Relaxed point defects in Ca3GeO (Pnma)

Each is one defect in a periodic cell, named by the atoms that it adds and removes. Nearby atoms may have rearranged, and its site needn't be the most stable one. Unless it was free, the lattice is the bulk crystal's, which may come from another functional.

Ca in place of one Ge atom (Ca49Ge15O16, charge +2, atomic moments summing to 0.5 μB), loosely relaxed in r2SCAN+rVV10:
80
Lattice="-13.2497 0 0 -6.6249 9.377 6.6468 -6.6249 9.377 -6.6468" pbc="T T T"
Ca -18.136 9.155 -5.051
Ca -8.412 9.172 -5.098
Ca -14.911 9.198 -5.003
Ca -11.655 9.23 -4.936
Ca -16.348 11.722 -3.522
Ca -10.147 11.722 -3.491
O -9.936 4.691 -3.318
O -3.315 4.692 -3.316
Ge -13.261 7.032 -3.305
Ge -6.634 7.115 -3.33
O -16.536 9.366 -3.315
O -9.968 9.367 -3.313
Ca -19.876 11.721 -3.327
Ge -13.232 11.723 -3.32
O -9.969 14.076 -3.313
Ca -9.958 7.029 -3.151
Ca -16.558 7.029 -3.11
Ca -14.872 4.597 -1.712
Ca -8.256 4.558 -1.682
Ca -14.842 9.504 -1.695
Ca -14.842 13.939 -1.693
Ca -4.913 4.515 -1.601
Ca -11.552 4.593 -1.64
Ca -8.374 9.373 -1.561
Ca -11.593 9.501 -1.62
Ca -11.591 13.942 -1.617
Ca -21.623 14.066 -1.563
Ca -18.073 9.41 -1.505
Ca -18.074 14.029 -1.507
Ca -13.252 7.036 -0.189
Ca -6.586 7.016 -0.18
Ca -19.836 16.424 -0.179
Ca -13.252 16.406 -0.185
Ca -13.249 2.346 -0.112
O -6.624 -0.001 -0.001
Ge -9.931 2.342 -0.01
Ge -3.279 2.343 0.013
O -13.249 4.693 -0.01
O -6.624 4.689 0.001
Ge -16.584 7.042 0.008
Ge -9.931 7.05 -0.007
O -13.252 9.373 0.018
O -6.627 9.351 0.038
Ge -16.538 11.722 0.004
Ge -9.942 11.719 0.001
O -19.876 14.089 0.036
O -13.252 14.067 0.02
Ge -23.182 16.394 -0.005
Ge -16.583 16.401 0.01
Ca -6.653 2.344 0.202
Ca -13.256 11.72 0.213
Ca -19.903 11.72 0.306
Ca -15.035 4.893 1.551
Ca -11.513 4.91 1.597
Ca -8.285 4.869 1.645
Ca -14.957 9.235 1.623
Ca -14.956 14.204 1.625
Ca -5.031 4.837 1.713
Ca -18.274 9.233 1.733
Ca -11.625 9.23 1.704
Ca -8.3 9.197 1.668
Ca -21.551 14.245 1.666
Ca -18.274 14.21 1.732
Ca -11.627 14.21 1.707
Ca -16.579 11.72 3.139
Ca -9.901 11.72 3.12
O -9.909 4.701 3.332
Ge -13.259 6.949 3.32
Ge -6.636 7.032 3.342
O -16.56 9.373 3.328
O -9.94 9.372 3.331
Ge -13.237 11.723 3.344
Ge -19.861 11.722 3.366
Ca -16.584 7.036 3.5
Ca -9.933 7.036 3.54
Ca -8.247 9.47 4.936
Ca -18.178 9.472 5.007
Ca -14.879 9.509 4.963
Ca -11.54 9.553 5.043
O -6.624 9.375 6.64

Ca in place of one Ge atom (Ca49Ge15O16, charge +4), loosely relaxed in r2SCAN+rVV10:
80
Lattice="-13.2497 0 0 -6.6249 9.377 6.6468 -6.6249 9.377 -6.6468" pbc="T T T"
O -19.871 9.377 -6.644
Ca -18.142 9.112 -5.051
Ca -8.409 9.138 -5.105
Ca -14.924 9.207 -5.005
Ca -11.654 9.255 -4.921
Ca -16.331 11.722 -3.465
Ca -10.171 11.721 -3.436
Ge -13.264 7.037 -3.321
Ge -6.635 7.116 -3.328
O -16.561 9.37 -3.312
O -9.94 9.373 -3.31
Ca -19.871 11.722 -3.3
Ge -13.24 11.723 -3.306
O -16.561 14.073 -3.312
O -9.94 14.069 -3.31
Ca -9.994 7.019 -3.167
Ca -16.531 7.015 -3.119
Ca -14.858 4.592 -1.721
Ca -8.249 4.581 -1.691
Ca -14.834 9.49 -1.708
Ca -14.834 13.952 -1.707
Ca -4.899 4.515 -1.591
Ca -11.545 4.593 -1.636
Ca -8.384 9.253 -1.552
Ca -11.588 9.486 -1.619
Ca -11.587 13.956 -1.617
Ca -21.632 14.189 -1.552
Ca -18.06 9.305 -1.494
Ca -18.061 14.134 -1.494
Ca -13.254 7.034 -0.215
Ca -13.254 16.407 -0.21
Ca -13.252 2.344 -0.124
Ca -6.579 6.996 -0.148
Ge -16.63 11.722 -0.076
Ge -9.836 11.722 -0.088
Ca -19.829 16.446 -0.147
O -6.622 0.017 0.003
O -13.245 4.688 0.003
O -6.623 4.672 0.005
Ge -16.584 7.029 0.006
Ge -9.94 7.036 -0.011
O -13.251 9.379 0.018
O -6.626 9.365 0.007
O -19.875 14.078 0.007
O -13.252 14.062 0.019
Ge -23.191 16.407 -0.01
Ge -16.584 16.409 0.008
Ge -9.998 2.342 0.087
Ge -3.223 2.344 0.103
Ca -6.676 2.345 0.228
Ca -13.254 11.721 0.184
Ca -19.899 11.721 0.338
Ca -15.034 4.93 1.541
Ca -8.298 4.859 1.643
Ca -11.517 4.957 1.596
Ca -14.961 9.209 1.615
Ca -14.96 14.229 1.617
Ca -5.031 4.81 1.728
Ca -18.285 9.236 1.737
Ca -11.636 9.201 1.714
Ca -8.305 9.186 1.655
Ca -18.286 14.206 1.737
Ca -11.639 14.238 1.718
Ca -21.556 14.255 1.653
Ca -16.599 11.721 3.116
Ca -9.875 11.72 3.07
Ge -13.259 6.951 3.323
Ge -6.638 7.028 3.33
O -16.56 9.384 3.321
O -9.937 9.387 3.326
Ge -13.235 11.722 3.34
O -16.561 14.059 3.322
O -9.937 14.055 3.326
Ge -19.857 11.722 3.366
Ca -16.618 7.047 3.483
Ca -9.906 7.051 3.531
Ca -8.235 9.472 4.927
Ca -18.17 9.471 5.01
Ca -14.872 9.486 4.954
Ca -11.526 9.553 5.053

Ca in place of one Ge atom (Ca49Ge15O16, charge +3, atomic moments summing to 0.3 μB), loosely relaxed in r2SCAN+rVV10:
80
Lattice="-13.2497 0 0 -6.6249 9.377 6.6468 -6.6249 9.377 -6.6468" pbc="T T T"
Ca -18.143 9.133 -5.07
Ca -8.4 9.152 -5.116
Ca -14.917 9.206 -4.997
Ca -11.646 9.245 -4.931
Ca -16.336 11.722 -3.489
Ca -10.16 11.721 -3.468
O -9.93 4.691 -3.32
O -3.32 4.69 -3.317
Ge -13.261 7.048 -3.313
Ge -6.633 7.123 -3.324
O -16.568 9.383 -3.313
O -9.934 9.384 -3.314
Ca -19.864 11.719 -3.304
Ge -13.236 11.722 -3.314
O -16.568 14.06 -3.314
O -9.933 14.058 -3.315
Ca -9.964 7.033 -3.157
Ca -16.555 7.032 -3.118
Ca -14.87 4.597 -1.721
Ca -8.26 4.568 -1.676
Ca -14.847 9.506 -1.694
Ca -14.847 13.937 -1.694
Ca -4.913 4.513 -1.599
Ca -11.554 4.594 -1.65
Ca -11.587 9.504 -1.623
Ca -11.586 13.939 -1.622
Ca -8.369 9.326 -1.542
Ca -18.079 9.369 -1.487
Ca -21.617 14.114 -1.543
Ca -18.079 14.07 -1.488
Ca -13.251 7.043 -0.211
Ca -6.586 7.005 -0.152
Ca -19.836 16.437 -0.153
Ca -13.251 16.401 -0.206
Ca -13.256 2.347 -0.141
O -6.624 0.01 0.006
O -13.247 4.706 -0.031
O -6.625 4.679 0.007
Ge -16.586 7.039 0.004
Ge -9.932 7.042 -0.012
O -6.626 9.343 0.045
O -13.25 9.38 0.016
Ge -16.568 11.722 -0.023
Ge -9.9 11.721 -0.039
O -19.875 14.098 0.045
O -13.25 14.062 0.017
Ge -23.184 16.398 -0.01
Ge -16.585 16.4 0.005
Ge -9.972 2.342 0.053
Ge -3.26 2.343 0.059
Ca -6.664 2.345 0.207
Ca -13.252 11.721 0.213
Ca -19.899 11.721 0.298
Ca -15.02 4.912 1.531
Ca -11.524 4.932 1.578
Ca -14.954 9.223 1.624
Ca -14.953 14.216 1.626
Ca -5.022 4.821 1.718
Ca -8.292 4.86 1.651
Ca -18.276 9.23 1.739
Ca -11.623 9.213 1.702
Ca -8.3 9.19 1.67
Ca -18.276 14.212 1.739
Ca -11.626 14.227 1.704
Ca -21.551 14.251 1.668
Ca -16.587 11.721 3.132
Ca -9.893 11.72 3.1
Ge -13.257 6.942 3.325
Ge -6.635 7.018 3.338
O -16.555 9.374 3.328
O -9.944 9.374 3.33
Ge -19.863 11.722 3.343
Ge -13.241 11.723 3.347
Ca -16.588 7.032 3.493
Ca -9.931 7.034 3.533
Ca -8.245 9.469 4.929
Ca -18.18 9.472 4.999
Ca -14.884 9.499 4.97
Ca -11.54 9.555 5.045
O -6.623 9.365 6.622

Ca in place of one Ge atom (Ca49Ge15O16, charge +1, atomic moments summing to 0.3 μB), relaxed in r2SCAN+rVV10:
80
Lattice="-13.2497 0 0 -6.6249 9.377 6.6468 -6.6249 9.377 -6.6468" pbc="T T T"
Ca -8.362 9.171 -5.07
Ca -18.185 9.157 -5.021
Ca -14.922 9.194 -5.014
Ca -11.64 9.23 -4.947
Ca -16.368 11.716 -3.507
Ca -10.11 11.716 -3.486
O -9.934 4.689 -3.318
O -3.317 4.69 -3.315
Ge -13.261 7.046 -3.311
Ge -6.635 7.044 -3.314
O -16.529 9.357 -3.317
O -9.969 9.357 -3.315
Ca -19.872 11.73 -3.333
Ge -13.235 11.725 -3.322
O -9.962 14.079 -3.312
Ca -9.955 7.025 -3.152
Ca -16.568 7.026 -3.119
Ca -14.872 4.592 -1.714
Ca -8.25 4.56 -1.686
Ca -14.842 9.504 -1.695
Ca -14.851 13.937 -1.688
Ca -4.928 4.519 -1.614
Ca -11.555 4.581 -1.646
Ca -8.369 9.354 -1.569
Ca -11.593 9.509 -1.626
Ca -11.581 13.933 -1.617
Ca -21.598 14.063 -1.569
Ca -18.075 9.404 -1.513
Ca -18.092 14.021 -1.509
Ca -13.247 7.046 -0.205
Ca -6.59 7.015 -0.182
Ca -19.841 16.427 -0.183
Ca -13.247 16.397 -0.2
O -13.247 4.727 -0.058
O -6.624 0.003 0.003
Ca -13.262 2.349 -0.047
Ge -9.943 2.342 0.022
Ge -3.283 2.343 0.031
O -6.624 4.687 0.005
Ge -16.584 7.046 0.004
Ge -9.938 7.05 -0.01
O -13.25 9.379 0.015
O -6.626 9.353 0.038
Ge -16.536 11.717 0.004
Ge -9.943 11.716 0
O -13.25 14.063 0.014
Ge -23.192 16.397 -0.003
Ge -16.579 16.399 0.01
O -19.876 14.106 0.064
Ca -6.655 2.345 0.2
Ca -13.256 11.721 0.224
Ca -19.905 11.729 0.28
Ca -14.995 4.904 1.56
Ca -11.551 4.922 1.605
Ca -8.296 4.87 1.641
Ca -14.947 9.237 1.631
Ca -14.944 14.202 1.634
Ca -5.016 4.834 1.708
Ca -18.271 9.24 1.732
Ca -11.623 9.239 1.702
Ca -8.3 9.203 1.668
Ca -21.556 14.248 1.666
Ca -18.269 14.21 1.734
Ca -11.629 14.199 1.708
Ca -16.573 11.721 3.14
Ca -9.907 11.721 3.121
O -9.914 4.702 3.332
Ge -13.258 7.009 3.33
Ge -6.637 7.027 3.333
O -16.56 9.374 3.329
O -9.94 9.373 3.332
Ge -19.864 11.723 3.351
Ge -13.239 11.722 3.351
Ca -16.575 7.035 3.506
Ca -9.946 7.035 3.538
Ca -8.249 9.474 4.94
Ca -18.18 9.483 5.007
Ca -14.873 9.509 4.958
Ca -11.555 9.549 5.029
O -6.622 9.344 6.6

Ca in place of one Ge atom (Ca49Ge15O16, charge -1, atomic moments summing to 0.3 μB), loosely relaxed in r2SCAN+rVV10:
80
Lattice="-13.2497 0 0 -6.6249 9.377 6.6468 -6.6249 9.377 -6.6468" pbc="T T T"
Ca -8.378 9.175 -5.05
Ca -18.165 9.15 -5.006
Ca -14.917 9.198 -5.012
Ca -11.638 9.223 -4.952
Ca -16.415 11.721 -3.546
Ca -10.076 11.722 -3.517
O -16.557 4.685 -3.311
O -9.94 4.685 -3.314
Ge -13.259 7.035 -3.304
Ge -6.635 7.03 -3.339
O -16.504 9.33 -3.314
O -9.998 9.33 -3.311
Ca -19.878 11.685 -3.346
Ge -13.239 11.718 -3.331
Ca -16.568 7.018 -3.097
Ca -9.945 7.017 -3.13
Ca -8.241 4.537 -1.697
Ca -14.879 4.572 -1.687
Ca -14.856 9.51 -1.689
Ca -14.854 13.928 -1.694
Ca -4.939 4.513 -1.629
Ca -11.549 4.584 -1.621
Ca -8.356 9.404 -1.583
Ca -11.591 9.498 -1.63
Ca -11.584 13.941 -1.626
Ca -21.585 14.046 -1.595
Ca -18.1 9.439 -1.539
Ca -18.11 14.01 -1.542
Ca -13.26 7.043 -0.177
Ca -6.602 7.021 -0.219
Ca -19.85 16.43 -0.21
Ca -13.26 16.394 -0.17
O -6.623 0.002 0.002
Ca -13.239 2.344 0.013
Ge -9.901 2.341 -0.025
Ge -3.325 2.338 -0.009
O -13.247 4.713 -0.021
O -6.623 4.694 0.004
Ge -16.576 7.04 0.009
Ge -9.94 7.044 -0.005
O -13.25 9.377 0.011
Ge -16.523 11.729 0.005
Ge -9.961 11.729 -0.005
O -13.251 14.059 0.009
Ge -23.19 16.394 -0.004
Ge -16.576 16.398 0.01
O -13.248 18.73 -0.009
O -6.627 9.34 0.058
O -19.876 14.115 0.07
Ca -6.641 2.347 0.199
Ca -13.245 11.717 0.207
Ca -19.894 11.73 0.268
Ca -14.993 4.876 1.601
Ca -8.299 4.876 1.63
Ca -14.939 9.267 1.638
Ca -14.941 14.163 1.638
Ca -11.558 4.907 1.654
Ca -5.015 4.853 1.698
Ca -18.255 9.227 1.718
Ca -8.303 9.198 1.664
Ca -11.618 9.257 1.699
Ca -18.26 14.224 1.726
Ca -11.625 14.172 1.707
Ca -21.557 14.252 1.663
Ca -16.597 11.721 3.149
Ca -9.889 11.72 3.128
O -9.884 4.732 3.329
O -3.366 4.731 3.332
Ge -13.26 7.048 3.322
Ge -6.633 7.037 3.343
O -16.565 9.379 3.33
O -9.932 9.379 3.334
Ge -13.239 11.722 3.315
Ge -19.864 11.719 3.368
Ca -16.57 7.048 3.516
Ca -9.941 7.047 3.55
Ca -18.181 9.48 5.018
Ca -14.869 9.536 4.952
Ca -8.257 9.491 4.963
Ca -11.569 9.56 5.011

One Ge vacancy (Ca120Ge39O40, charge +2), relaxed in r2SCAN+rVV10:
199
Lattice="13.2497 -9.377 -6.6468 13.2497 9.377 -6.6468 6.6249 -9.377 13.2935" pbc="T T T"
Ca 24.722 -0.232 -11.751
Ge 26.469 -2.278 -9.979
O 23.194 0.006 -9.973
Ge 19.901 2.347 -9.962
Ca 23.172 -2.356 -9.73
Ca 18.28 -4.86 -8.37
Ca 18.279 0.175 -8.378
Ca 18.278 4.514 -8.377
Ca 21.593 -4.871 -8.241
Ca 21.579 0.153 -8.242
Ca 26.506 -2.359 -6.87
Ca 19.878 -2.346 -6.891
Ge 16.589 2.345 -6.658
O 13.249 -9.371 -6.635
Ge 16.54 -7.032 -6.595
O 13.249 -4.694 -6.634
O 19.874 -4.69 -6.642
O 26.501 -4.69 -6.645
Ge 16.538 -2.343 -6.642
Ge 23.167 -2.336 -6.647
O 13.248 -0.001 -6.643
O 19.876 0 -6.648
O 13.248 4.691 -6.642
Ca 13.238 -7.032 -6.5
Ca 19.875 -7.032 -6.395
Ca 13.247 2.345 -6.387
Ca 19.868 2.344 -6.413
Ca 11.473 -4.456 -5.104
Ca 11.516 -0.176 -5.059
Ca 18.151 -0.161 -5.056
Ca 11.517 4.865 -5.059
Ca 14.907 -9.621 -4.983
Ca 18.176 -4.503 -5.041
Ca 24.775 -4.516 -5.047
Ca 14.908 -4.443 -4.983
Ca 21.474 -4.508 -4.918
Ca 28.086 -4.519 -4.905
Ca 14.836 -0.189 -4.913
Ca 21.46 -0.189 -4.912
Ca 14.836 4.878 -4.913
Ca 9.803 -7.032 -3.554
Ca 23.174 -7.032 -3.561
Ca 29.813 -7.033 -3.576
Ca 9.93 2.345 -3.569
Ca 16.54 2.345 -3.577
Ca 16.67 -7.032 -3.525
O 16.555 -9.373 -3.319
Ge 19.899 -7.031 -3.309
Ge 26.548 -7.032 -3.303
O 9.945 -4.694 -3.326
O 16.554 -4.692 -3.319
O 23.19 -4.688 -3.322
Ge 13.223 -2.41 -3.331
Ge 19.848 -2.346 -3.332
O 9.938 0 -3.322
O 16.561 0.001 -3.322
Ge 6.637 2.346 -3.3
Ge 13.278 2.347 -3.307
Ge 19.918 2.345 -3.337
O 9.938 4.689 -3.322
O 16.561 4.688 -3.322
Ca 9.923 -2.332 -3.082
Ca 16.602 -2.329 -3.078
Ca 23.197 -2.344 -3.064
Ca 11.608 -9.276 -1.678
Ca 18.313 -9.229 -1.731
Ca 24.919 -9.199 -1.733
Ca 24.918 -4.866 -1.732
Ca 11.607 -4.789 -1.677
Ca 18.311 -4.835 -1.729
Ca 5.031 0.172 -1.724
Ca 11.657 0.181 -1.724
Ca 18.299 0.194 -1.735
Ca 11.655 4.508 -1.723
Ca 21.614 -9.203 -1.584
Ca 28.232 -9.199 -1.582
Ca 21.612 -4.861 -1.585
Ca 28.231 -4.866 -1.583
Ca 8.328 -4.841 -1.597
Ca 8.344 0.183 -1.593
Ca 14.988 0.181 -1.579
Ca 21.602 0.185 -1.592
Ca 14.988 4.507 -1.579
Ca 15.028 -9.299 -1.54
Ca 15.026 -4.766 -1.542
Ca 19.898 -11.728 -0.245
Ca 6.628 -2.343 -0.244
Ca 13.256 -2.329 -0.223
Ca 19.897 -2.337 -0.245
Ge 10.017 -7.033 -0.058
Ge 16.546 -7.032 -0.051
Ge 16.531 -11.719 0.004
Ge 23.157 -11.723 0.009
O 13.253 -9.37 -0.01
O 19.876 -9.379 0
O 26.5 -9.377 0.002
Ge 23.218 -7.031 -0.006
Ge 29.883 -7.032 0.036
O 6.626 -4.689 -0.001
O 13.253 -4.696 -0.011
O 19.876 -4.686 0
O 26.5 -4.688 0.003
Ge 9.917 -2.356 -0.001
Ge 3.288 -2.348 0.004
Ge 16.531 -2.35 0.004
Ge 23.158 -2.343 0.009
O 6.624 0.002 0.004
O 13.251 0.002 0.001
O 19.876 0.004 0
Ge 9.965 2.346 0.002
Ge 16.603 2.344 -0.005
Ca 19.871 -7.032 0.234
Ca 13.259 -7.033 0.325
Ca 26.478 -7.032 0.25
Ca 13.242 2.345 0.251
Ca 18.146 -13.882 1.584
Ca 11.534 -9.564 1.617
Ca 18.154 -9.561 1.596
Ca 24.763 -9.554 1.586
Ca 4.902 -4.527 1.591
Ca 11.535 -4.502 1.618
Ca 18.155 -4.504 1.597
Ca 24.764 -4.511 1.587
Ca 4.925 -0.185 1.604
Ca 11.524 -0.172 1.598
Ca 18.145 -0.183 1.582
Ca 21.469 -13.886 1.723
Ca 21.458 -9.552 1.734
Ca 28.062 -9.572 1.736
Ca 8.211 -4.5 1.734
Ca 21.459 -4.513 1.733
Ca 8.223 -0.181 1.73
Ca 14.835 -0.169 1.742
Ca 21.468 -0.18 1.724
Ca 14.832 -9.569 1.753
Ca 14.833 -4.497 1.752
Ca 9.927 -7.033 3.066
Ca 16.547 -7.033 3.066
Ca 23.18 -7.032 3.073
O 16.565 -14.066 3.327
O 23.187 -14.066 3.327
Ge 13.222 -11.725 3.315
Ge 19.842 -11.726 3.315
Ge 26.469 -11.723 3.324
O 9.939 -9.375 3.321
O 16.561 -9.375 3.323
O 23.184 -9.375 3.324
Ge 13.276 -7.031 3.34
Ge 19.891 -7.031 3.312
O 9.939 -4.691 3.321
O 16.56 -4.691 3.322
O 23.184 -4.69 3.324
Ge 6.597 -2.345 3.315
Ge 13.222 -2.343 3.314
Ge 19.843 -2.342 3.315
O 9.94 0 3.325
O 16.564 0 3.326
Ca 16.571 -11.72 3.575
Ca 23.198 -11.717 3.565
Ca 3.353 -2.359 3.569
Ca 9.948 -2.345 3.582
Ca 16.57 -2.346 3.574
Ca 23.198 -2.348 3.565
Ca 18.292 -14.226 4.896
Ca 11.656 -9.192 4.927
Ca 18.285 -9.185 4.915
Ca 5.049 -4.882 4.912
Ca 11.655 -4.873 4.928
Ca 18.283 -4.879 4.916
Ca 18.293 0.16 4.895
Ca 21.592 -14.229 5.029
Ca 14.975 -9.196 5.063
Ca 21.597 -9.193 5.052
Ca 8.352 -4.873 5.053
Ca 14.974 -4.869 5.062
Ca 21.596 -4.872 5.051
Ca 13.248 -11.717 6.393
Ca 19.876 -11.711 6.378
Ca 19.876 -2.354 6.378
Ca 13.248 -2.348 6.393
Ge 9.966 -7.031 6.644
Ge 16.588 -7.031 6.646
O 6.627 -4.692 6.647
Ge 16.522 -11.713 6.653
O 13.248 -9.375 6.65
O 13.247 -4.69 6.651
Ge 16.523 -2.353 6.651
Ca 6.625 -7.033 6.914
Ca 13.235 -7.032 6.901
Ca 11.525 -9.557 8.244
Ca 11.527 -4.508 8.245
Ca 14.813 -13.87 8.383
Ca 14.829 -9.548 8.381
Ca 14.83 -4.518 8.379
Ca 9.93 -7.032 9.712
Ge 13.219 -11.721 9.971
O 9.937 -9.376 9.973
Ge 6.658 -7.032 9.998
Ca 8.344 -9.214 11.677
